Relaxed structures from a DFT study of La in place of Al at the 180° domain wall on (10-10) in wurtzite AlN

They can include metastable forms and reference structures, such as a clean host or a free molecule. Learned potentials proposed many of the starting structures, and made any amorphous part.

The defect with the wall at one place (Al107LaN108), relaxed in r2SCAN+rVV10:
216
Lattice="9.9454 0 0 0 9.3111 0 -0.0006 1.5534 24.2525" pbc="T T T"
N 2.728 2.241 0.938
Al 4.646 2.241 0.945
N 7.698 2.241 0.935
Al 9.618 2.24 0.936
N 2.728 5.348 0.938
Al 4.646 5.347 0.945
N 7.698 5.347 0.935
Al 9.618 5.348 0.937
N 2.728 8.449 0.94
Al 4.646 8.449 0.947
N 7.698 8.449 0.938
Al 9.618 8.449 0.942
N 0.256 0.691 1.8
Al 2.143 0.69 1.796
N 5.229 0.69 1.809
Al 7.115 0.69 1.796
N 0.257 3.794 1.79
Al 2.143 3.794 1.791
N 5.229 3.794 1.805
Al 7.114 3.794 1.791
N 0.257 6.897 1.801
Al 2.143 6.898 1.797
N 5.229 6.898 1.81
Al 7.115 6.897 1.797
N 2.733 0.691 3.592
Al 4.626 0.691 3.599
N 7.705 0.691 3.593
Al 9.6 0.693 3.589
N 2.735 3.794 3.584
Al 4.627 3.794 3.594
N 7.703 3.794 3.586
Al 9.597 3.794 3.572
N 2.733 6.897 3.593
Al 4.626 6.897 3.6
N 7.705 6.897 3.593
Al 9.6 6.896 3.589
Al 2.144 2.247 4.475
N 5.218 2.245 4.483
Al 7.113 2.245 4.479
N 0.246 2.253 4.459
N 0.245 5.335 4.459
Al 2.144 5.342 4.475
N 5.218 5.343 4.483
Al 7.113 5.343 4.479
N 0.247 8.45 4.465
Al 2.144 8.45 4.481
N 5.217 8.45 4.488
Al 7.116 8.45 4.481
Al 9.593 2.264 6.239
Al 9.593 5.324 6.24
N 2.733 2.25 6.263
Al 4.627 2.247 6.271
N 7.698 2.25 6.272
N 2.733 5.339 6.263
Al 4.627 5.341 6.272
N 7.698 5.338 6.272
N 2.727 8.45 6.277
Al 4.625 8.45 6.279
N 7.705 8.45 6.272
Al 9.604 8.45 6.25
N 0.239 0.723 7.089
N 0.239 6.865 7.089
Al 2.132 0.702 7.151
N 5.221 0.696 7.162
Al 7.114 0.693 7.159
N 0.24 3.794 7.168
Al 2.142 3.794 7.165
N 5.213 3.794 7.179
Al 7.108 3.794 7.174
Al 2.132 6.887 7.151
N 5.221 6.893 7.162
Al 7.114 6.896 7.159
N 2.738 0.733 8.935
Al 4.608 0.72 8.943
Al 9.61 0.708 8.865
N 2.738 6.856 8.935
Al 4.608 6.868 8.943
Al 9.61 6.881 8.865
N 7.696 0.676 8.965
N 2.719 3.794 8.961
Al 4.622 3.794 8.971
N 7.703 3.794 8.97
Al 9.599 3.794 8.964
N 7.696 6.912 8.965
N 0.372 8.45 9.508
Al 2.207 8.45 9.779
N 5.1 8.45 9.819
Al 6.977 8.45 9.81
N 0.222 2.226 9.869
Al 2.128 2.246 9.86
N 5.223 2.244 9.871
Al 7.116 2.237 9.858
Al 2.128 5.342 9.86
N 5.223 5.345 9.871
N 0.222 5.362 9.869
Al 7.116 5.352 9.858
N 2.745 2.283 11.638
N 2.745 5.306 11.638
N 7.25 8.45 11.649
N 7.696 2.216 11.664
Al 4.604 2.279 11.663
Al 9.597 2.289 11.692
Al 4.604 5.31 11.663
Al 9.597 5.3 11.692
N 7.696 5.373 11.664
N 2.662 8.45 11.656
Al 4.617 8.45 11.668
La 9.581 8.45 11.674
Al 2.122 3.795 12.536
N 5.232 3.795 12.55
Al 7.142 3.795 12.538
Al 6.954 6.863 12.538
Al 6.954 10.037 12.538
N 0.207 3.795 12.558
Al 2.258 6.837 12.594
N 5.055 6.861 12.592
N 5.055 10.039 12.592
Al 2.258 10.063 12.594
N 0.39 0.968 12.706
N 0.39 6.621 12.706
Al 0.325 3.795 14.439
N 2.25 3.795 14.421
Al 5.334 3.795 14.433
N 7.253 3.795 14.415
N 7.193 6.893 14.402
N 7.193 10.007 14.402
Al 0.427 6.843 14.511
N 2.344 6.899 14.487
Al 5.258 6.888 14.467
N 2.344 10.001 14.487
Al 5.258 10.012 14.467
Al 0.427 10.058 14.511
Al 7.817 2.235 15.285
Al 2.86 2.268 15.32
N 4.741 2.269 15.327
Al 2.86 5.322 15.32
N 4.741 5.321 15.327
Al 7.817 5.354 15.285
Al 2.877 8.45 15.344
N 4.75 8.45 15.339
Al 7.809 8.45 15.255
N 9.72 8.45 15.27
N 9.703 2.26 15.354
N 9.703 5.33 15.355
Al 5.339 2.249 17.112
N 7.229 2.243 17.089
Al 0.36 2.256 17.128
N 2.256 2.251 17.112
Al 0.36 5.334 17.128
N 2.256 5.339 17.112
Al 5.339 5.341 17.112
N 7.229 5.347 17.089
Al 0.353 8.45 17.096
N 2.248 8.45 17.117
Al 5.352 8.45 17.114
N 7.246 8.45 17.075
Al 2.848 3.795 18.006
N 4.744 3.795 18.003
Al 7.816 3.795 17.984
N 9.71 3.795 18.017
Al 2.844 6.896 17.994
N 4.745 6.898 17.991
Al 7.82 6.898 17.977
N 9.716 6.9 17.989
Al 2.844 10.005 17.994
N 4.744 10.003 17.991
Al 7.82 10.003 17.977
N 9.716 10.001 17.989
Al 0.356 3.795 19.797
N 2.253 3.795 19.792
Al 5.33 3.795 19.789
N 7.226 3.795 19.777
Al 0.357 6.901 19.781
N 2.254 6.898 19.784
Al 5.33 6.898 19.782
N 7.227 6.9 19.77
Al 0.357 10.001 19.781
N 2.254 10.004 19.783
Al 5.33 10.003 19.781
N 7.227 10.002 19.77
Al 2.846 2.242 20.67
N 4.74 2.242 20.673
Al 7.818 2.242 20.66
N 9.711 2.239 20.672
Al 2.846 5.348 20.67
N 4.74 5.348 20.673
Al 7.818 5.348 20.66
N 9.711 5.351 20.672
Al 2.846 8.451 20.665
N 4.74 8.451 20.669
Al 7.818 8.451 20.659
N 9.712 8.451 20.668
N 7.216 8.452 22.449
Al 0.357 2.241 22.465
N 2.243 2.242 22.458
Al 5.33 2.242 22.467
N 7.216 2.242 22.451
Al 0.357 5.349 22.465
N 2.243 5.348 22.459
Al 5.33 5.348 22.466
N 7.215 5.348 22.451
Al 0.357 8.451 22.463
N 2.244 8.451 22.455
Al 5.33 8.451 22.464
Al 2.827 3.795 23.318
N 4.747 3.795 23.323
Al 7.798 3.795 23.312
N 9.716 3.795 23.317
Al 2.828 6.901 23.317
N 4.747 6.9 23.323
Al 7.798 6.9 23.313
N 9.716 6.901 23.318
Al 2.828 10.002 23.319
N 4.747 10.002 23.324
Al 7.799 10.002 23.315
N 9.717 10.001 23.321

The defect with the wall at one place (Al107LaN108), relaxed in r2SCAN+rVV10:
216
Lattice="9.9454 0 0 0 9.3111 0 -0.0006 1.5534 24.2525" pbc="T T T"
N 2.73 2.241 0.936
Al 4.647 2.241 0.942
N 7.7 2.241 0.936
Al 9.619 2.24 0.938
N 2.73 5.347 0.937
Al 4.648 5.347 0.943
N 7.7 5.347 0.937
Al 9.619 5.348 0.938
N 2.729 8.449 0.939
Al 4.648 8.449 0.945
N 7.7 8.449 0.94
Al 9.619 8.449 0.943
N 0.259 0.691 1.801
Al 2.146 0.69 1.796
N 5.231 0.69 1.808
Al 7.117 0.69 1.798
N 0.26 3.794 1.79
Al 2.146 3.794 1.79
N 5.231 3.794 1.803
Al 7.116 3.794 1.793
N 0.259 6.897 1.802
Al 2.146 6.898 1.796
N 5.231 6.898 1.809
Al 7.117 6.897 1.798
N 2.737 0.691 3.592
Al 4.63 0.691 3.599
N 7.709 0.691 3.595
Al 9.604 0.693 3.59
N 2.739 3.794 3.583
Al 4.63 3.794 3.593
N 7.707 3.794 3.588
Al 9.601 3.794 3.573
N 2.737 6.897 3.592
Al 4.63 6.897 3.599
N 7.709 6.897 3.595
Al 9.604 6.895 3.591
Al 2.149 2.247 4.475
N 5.223 2.245 4.482
Al 7.118 2.244 4.481
N 0.25 2.253 4.46
N 0.25 5.335 4.461
Al 2.149 5.341 4.475
N 5.223 5.343 4.483
Al 7.118 5.343 4.482
N 0.252 8.45 4.466
Al 2.149 8.45 4.481
N 5.222 8.45 4.488
Al 7.12 8.45 4.484
Al 9.599 2.266 6.241
Al 9.599 5.323 6.241
Al 4.633 2.247 6.271
N 7.703 2.25 6.276
N 2.739 2.25 6.263
N 2.739 5.338 6.263
Al 4.633 5.341 6.271
N 7.703 5.338 6.276
N 2.733 8.45 6.277
Al 4.632 8.45 6.279
N 7.711 8.45 6.276
Al 9.61 8.45 6.251
N 0.245 0.725 7.089
N 0.245 6.864 7.089
Al 2.139 0.702 7.152
N 5.229 0.696 7.162
Al 7.122 0.692 7.165
N 0.246 3.794 7.173
Al 2.148 3.794 7.168
N 5.219 3.794 7.179
Al 7.115 3.794 7.18
Al 2.139 6.886 7.152
N 5.228 6.892 7.162
Al 7.122 6.896 7.165
N 2.746 0.735 8.934
Al 4.615 0.722 8.941
Al 9.618 0.71 8.863
N 2.746 6.853 8.934
Al 4.615 6.867 8.941
Al 9.618 6.878 8.863
N 7.705 0.675 8.973
N 2.726 3.794 8.963
Al 4.629 3.794 8.97
N 7.71 3.794 8.976
Al 9.604 3.794 8.97
N 7.705 6.914 8.973
N 0.389 8.45 9.498
Al 2.224 8.45 9.78
N 5.104 8.45 9.815
Al 6.979 8.45 9.822
N 0.231 2.225 9.877
Al 2.139 2.246 9.865
N 5.23 2.245 9.87
Al 7.126 2.237 9.871
Al 2.139 5.342 9.865
N 5.231 5.344 9.87
N 0.231 5.364 9.877
Al 7.126 5.352 9.871
N 2.743 2.276 11.645
N 2.743 5.313 11.645
La 9.579 8.45 11.641
N 7.699 2.222 11.675
Al 4.614 2.272 11.657
Al 9.611 2.291 11.7
Al 4.614 5.317 11.657
Al 9.611 5.298 11.7
N 7.699 5.367 11.675
N 2.663 8.45 11.659
Al 4.646 8.45 11.666
N 7.25 8.45 11.662
N 0.235 3.795 12.592
Al 2.124 3.795 12.566
N 5.23 3.795 12.572
Al 7.119 3.795 12.566
Al 2.219 6.84 12.605
N 5.1 6.857 12.597
Al 6.973 6.864 12.585
N 5.1 10.043 12.597
Al 6.973 10.036 12.585
Al 2.219 10.06 12.605
N 0.38 0.956 12.75
N 0.38 6.633 12.75
N 7.709 6.895 14.339
N 7.709 10.005 14.339
N 2.73 3.795 14.365
Al 4.625 3.795 14.373
N 7.714 3.795 14.358
Al 9.602 3.795 14.398
Al 9.609 6.839 14.443
N 2.747 6.894 14.419
Al 4.61 6.89 14.415
N 2.747 10.006 14.419
Al 4.61 10.01 14.415
Al 9.609 10.062 14.443
Al 7.133 2.248 15.235
N 5.217 2.252 15.247
N 5.217 5.337 15.247
Al 7.133 5.341 15.235
N 0.216 8.45 15.243
Al 2.143 8.45 15.247
N 5.228 8.45 15.237
Al 7.144 8.45 15.223
N 0.22 2.277 15.321
Al 2.139 2.251 15.258
N 0.22 5.312 15.322
Al 2.139 5.338 15.258
N 2.265 2.248 17.135
Al 5.316 2.246 17.123
N 7.236 2.244 17.113
N 2.265 5.342 17.136
Al 5.316 5.344 17.123
N 7.236 5.346 17.113
Al 0.333 8.45 17.131
N 2.249 8.45 17.122
Al 5.325 8.45 17.116
N 7.245 8.45 17.105
Al 0.346 2.256 17.171
Al 0.346 5.334 17.171
Al 2.851 3.795 17.992
N 4.736 3.795 17.994
Al 7.815 3.795 17.982
N 9.698 3.795 18.032
Al 2.844 6.901 17.979
N 4.733 6.902 17.982
Al 7.818 6.898 17.976
N 9.702 6.9 18.001
Al 2.844 10 17.978
N 4.733 9.999 17.982
Al 7.818 10.003 17.976
N 9.702 10.001 18.001
Al 0.357 3.795 19.808
N 2.253 3.795 19.787
Al 5.329 3.795 19.786
N 7.222 3.795 19.778
Al 0.357 6.901 19.791
N 2.253 6.9 19.777
Al 5.328 6.9 19.778
N 7.223 6.899 19.772
Al 0.357 10 19.79
N 2.253 10.002 19.777
Al 5.328 10.002 19.778
N 7.223 10.002 19.771
Al 2.844 2.241 20.663
N 4.738 2.241 20.666
Al 7.814 2.242 20.66
N 9.71 2.238 20.676
Al 2.843 5.349 20.664
N 4.738 5.349 20.666
Al 7.814 5.348 20.66
N 9.71 5.351 20.676
Al 2.843 8.451 20.661
N 4.738 8.451 20.664
Al 7.814 8.451 20.658
N 9.709 8.451 20.672
Al 0.357 2.241 22.468
N 2.243 2.242 22.455
Al 5.329 2.242 22.462
N 7.215 2.242 22.452
Al 0.357 5.349 22.468
N 2.243 5.348 22.455
Al 5.329 5.348 22.462
N 7.215 5.348 22.452
Al 0.357 8.451 22.466
N 2.243 8.451 22.453
Al 5.329 8.451 22.461
N 7.215 8.451 22.45
Al 2.828 3.795 23.315
N 4.747 3.795 23.319
Al 7.798 3.795 23.313
N 9.717 3.795 23.318
Al 2.828 6.9 23.315
N 4.747 6.9 23.32
Al 7.798 6.9 23.314
N 9.716 6.901 23.32
Al 2.828 10.002 23.317
N 4.747 10.002 23.322
Al 7.798 10.002 23.316
N 9.717 10.001 23.323
